Relaxed surfaces of MgPbGe2Cl14 (P-31c)

Miller indices refer to the conventional cell with roughly a = 6.5 Å, c = 30.6 Å. A slab's termination, or an adsorbate's site, needn't be the most stable one. Unless it was free, the lattice is the bulk crystal's, which may come from another functional.

A (0001) slab (28 Cl, 4 Ge, 2 Mg and 2 Pb atoms), relaxed in r2SCAN+rVV10 with the first 22 atoms held:
36
Lattice="6.4602 0 0 -3.2301 5.5947 0 0 0 41.8206" pbc="T T F"
Ge 0 3.73 12.444
Cl -0.982 1.98 13.16
Cl 2.006 3.754 13.16
Cl -1.024 5.455 13.16
Cl 4.348 0.137 16.39
Cl 1.175 1.761 16.39
Cl 4.167 3.697 16.39
Pb 0 0 17.843
Mg 3.23 1.865 17.843
Cl 2.112 0.137 19.295
Cl 5.285 1.761 19.295
Cl 2.293 3.697 19.295
Cl 0.982 1.98 22.525
Cl -2.006 3.754 22.525
Cl 1.024 5.455 22.525
Ge 0 3.73 23.241
Cl 0 3.73 25.365
Cl 3.23 1.865 25.636
Ge 3.23 1.865 27.76
Cl 2.206 0.139 28.476
Cl 5.236 1.841 28.476
Cl 2.248 3.615 28.476
Cl 4.247 0.15 7.399
Cl 1.236 1.842 7.399
Cl 4.207 3.603 7.399
Ge 3.23 1.865 8.112
Cl 3.23 1.865 10.224
Cl 0 3.73 10.334
Cl 0.926 1.893 31.506
Cl -2.054 3.846 31.506
Cl 1.128 5.45 31.506
Pb 0 0 32.947
Mg 0 3.73 32.949
Cl -0.924 1.892 34.389
Cl 2.053 3.848 34.389
Cl -1.129 5.449 34.389

A (0001) slab (28 Cl, 4 Ge, 2 Mg and 2 Pb atoms), relaxed in r2SCAN+rVV10:
36
Lattice="6.4602 0 0 -3.2301 5.5947 0 0 0 44.7803" pbc="T T F"
Cl 0 3.73 7.743
Ge 0 3.73 9.856
Cl -1.028 2.014 10.551
Cl 2 3.697 10.551
Cl -0.972 5.478 10.551
Cl 4.354 0.141 13.602
Cl 1.175 1.754 13.602
Cl 4.161 3.701 13.602
Pb 0 0 15.04
Mg 3.23 1.865 15.039
Cl 2.106 0.141 16.477
Cl 5.285 1.753 16.477
Cl 2.299 3.7 16.477
Cl 1.017 2.009 19.511
Cl -1.998 3.71 19.511
Cl 0.982 5.47 19.511
Ge 0 3.73 20.216
Cl 0 3.73 22.328
Cl 3.23 1.865 22.452
Ge 3.23 1.865 24.564
Cl 2.249 0.124 25.269
Cl 5.228 1.885 25.269
Cl 2.213 3.585 25.269
Cl 0.931 1.894 28.303
Cl -2.055 3.841 28.303
Cl 1.124 5.454 28.303
Pb 0 0 29.741
Mg 0 3.73 29.742
Cl -0.931 1.894 31.178
Cl 2.055 3.841 31.178
Cl -1.124 5.454 31.178
Cl 4.202 0.116 34.229
Cl 1.23 1.898 34.229
Cl 4.258 3.581 34.229
Ge 3.23 1.865 34.924
Cl 3.23 1.865 37.037

A (10-13) slab (84 Cl, 12 Ge, 6 Mg and 6 Pb atoms), relaxed in r2SCAN+rVV10:
108
Lattice="6.4602 0 0 3.2301 34.9277 0 0 0 28.6189" pbc="T T F"
Cl 3.098 19.215 6.714
Cl 7.482 23.194 7.389
Cl 3.396 9.336 7.947
Cl 2.3 12.619 7.916
Cl 7.728 16.332 7.857
Cl 5.992 1.676 8.017
Cl 4.377 5.323 8.288
Pb 3.326 17.691 8.569
Cl 3.351 26.303 8.643
Cl 8.788 29.609 8.644
Cl 7.77 33.368 8.554
Ge 3.352 11.147 9.025
Cl 4.563 15.536 8.962
Cl 4.517 22.55 9.058
Cl 5.334 11.829 9.348
Cl 5.491 18.825 9.345
Ge 6.543 23.124 9.284
Mg 3.234 34.831 9.335
Cl 1.349 4.502 9.75
Cl 4.419 32.655 9.734
Ge 3.311 28.105 9.754
Cl 2.19 0.962 9.994
Mg 6.566 16.679 10.038
Ge 3.323 5.17 10.111
Cl 6.64 25.024 10.198
Cl 5.298 28.708 10.173
Cl 7.551 21.687 10.479
Cl 2.122 18.098 10.719
Pb 6.512 33.747 10.726
Cl 7.477 14.536 10.83
Cl 2.379 10.865 10.883
Cl 3.272 7.077 11.039
Cl 4.304 3.793 11.389
Cl 5.383 0.036 11.533
Cl 8.731 27.785 11.575
Cl 7.351 31.478 11.601
Cl 5.567 16.988 12.272
Cl 4.292 20.604 12.28
Cl 5.527 9.723 12.526
Cl 4.403 13.523 12.523
Cl 6.528 6.404 12.725
Cl 0.96 2.653 13.06
Cl 5.482 33.955 13.08
Pb 6.51 14.778 13.2
Cl 4.363 30.482 13.213
Cl 5.46 26.717 13.317
Cl 6.448 23.39 13.513
Ge 6.518 8.267 13.712
Cl 7.72 19.786 13.753
Cl 1.224 12.655 13.913
Mg 6.41 31.809 13.861
Cl 2.051 8.912 14.042
Cl 2.151 15.983 13.996
Ge 3.257 20.401 14.118
Ge 6.434 25.258 14.5
Cl 4.409 1.819 14.576
Cl 7.54 29.676 14.623
Cl 8.466 33.004 14.706
Mg 3.28 13.85 14.758
Ge 6.402 2.464 14.907
Cl 8.43 25.874 14.866
Cl 3.242 22.269 15.106
Cl 4.23 18.942 15.302
Cl 5.327 15.177 15.406
Pb 3.181 30.882 15.419
Cl 4.208 11.704 15.539
Cl 5.5 8.079 15.559
Cl 6.392 4.328 15.894
Cl 0.933 1.008 16.093
Cl 5.287 32.137 16.096
Cl 5.399 25.055 16.339
Cl 4.124 28.671 16.347
Cl 2.339 14.181 17.018
Cl 7.42 17.874 17.044
Cl 1.077 10.695 17.086
Cl 2.156 6.939 17.23
Cl 3.188 3.654 17.58
Cl 7.311 34.794 17.736
Cl 8.674 31.123 17.789
Pb 3.178 11.912 17.893
Cl 7.568 27.561 17.9
Cl 8.6 23.972 18.14
Cl 4.393 16.951 18.446
Cl 3.05 20.635 18.421
Ge 3.137 5.561 18.508
Cl 4.27 9.769 18.624
Mg 3.124 28.98 18.581
Cl 5.111 6.23 18.869
Cl 5.271 13.004 18.885
Ge 6.379 17.554 18.865
Mg 6.456 10.828 19.284
Ge 3.147 22.535 19.335
Cl 4.2 26.834 19.274
Cl 4.357 33.83 19.271
Cl 5.173 23.109 19.561
Ge 6.338 34.512 19.594
Cl 5.127 30.123 19.657
Cl 7.362 16.051 19.974
Cl 6.339 19.356 19.976
Cl 1.92 12.291 20.065
Pb 6.364 27.968 20.05
Cl 2.084 5.409 20.331
Cl 6.929 9.055 20.602
Cl 3.065 1.395 20.672
Cl 7.39 33.04 20.703
Cl 8.423 29.327 20.762
Cl 2.208 22.465 21.23
Cl 6.592 26.444 21.905

A (0001) slab (56 Cl, 8 Ge, 4 Mg and 4 Pb atoms), relaxed in r2SCAN+rVV10 with the first 38 atoms held:
72
Lattice="6.4602 0 0 -3.2301 5.5947 0 0 0 75.411" pbc="T T F"
Cl 0 3.73 22.255
Cl 3.23 1.865 22.525
Ge 3.23 1.865 24.649
Cl 2.206 0.139 25.365
Cl 5.236 1.841 25.365
Cl 2.248 3.615 25.365
Cl 0.937 1.898 28.595
Cl -2.055 3.834 28.595
Cl 1.118 5.458 28.595
Pb 0 0 30.048
Mg 0 3.73 30.048
Cl -0.937 1.898 31.5
Cl 2.055 3.834 31.5
Cl -1.118 5.458 31.5
Cl 4.254 0.139 34.73
Cl 1.224 1.841 34.73
Cl 4.212 3.615 34.73
Ge 3.23 1.865 35.446
Cl 3.23 1.865 37.57
Cl 0 3.73 37.841
Ge 0 3.73 39.965
Cl -0.982 1.98 40.681
Cl 2.006 3.754 40.681
Cl -1.024 5.455 40.681
Cl 4.348 0.137 43.911
Cl 1.175 1.761 43.911
Cl 4.167 3.697 43.911
Pb 0 0 45.363
Mg 3.23 1.865 45.363
Cl 2.112 0.137 46.816
Cl 5.285 1.761 46.816
Cl 2.293 3.697 46.816
Cl 0.982 1.98 50.046
Cl -2.006 3.754 50.046
Cl 1.024 5.455 50.046
Ge 0 3.73 50.762
Cl 0 3.73 52.886
Cl 3.23 1.865 53.156
Cl 0 3.73 7.706
Ge 0 3.73 9.82
Cl -1.028 2.015 10.52
Cl 1.999 3.697 10.52
Cl -0.971 5.477 10.52
Cl 4.355 0.14 13.551
Cl 1.174 1.753 13.551
Cl 4.161 3.701 13.551
Pb 0 0 14.989
Mg 3.23 1.865 14.988
Cl 2.106 0.141 16.426
Cl 5.286 1.753 16.426
Cl 2.299 3.701 16.426
Cl 1.027 2.014 19.444
Cl -1.999 3.698 19.444
Cl 0.972 5.477 19.444
Ge 0 3.73 20.145
Ge 3.23 1.865 55.266
Cl 2.258 0.118 55.967
Cl 5.23 1.897 55.967
Cl 2.203 3.581 55.967
Cl 0.931 1.894 58.985
Cl -2.056 3.841 58.985
Cl 1.124 5.454 58.985
Pb 0 0 60.422
Mg 0 3.73 60.423
Cl -0.931 1.893 61.86
Cl 2.056 3.842 61.86
Cl -1.125 5.454 61.86
Cl 4.201 0.118 64.891
Cl 1.232 1.898 64.891
Cl 4.258 3.579 64.891
Ge 3.23 1.865 65.591
Cl 3.23 1.865 67.705
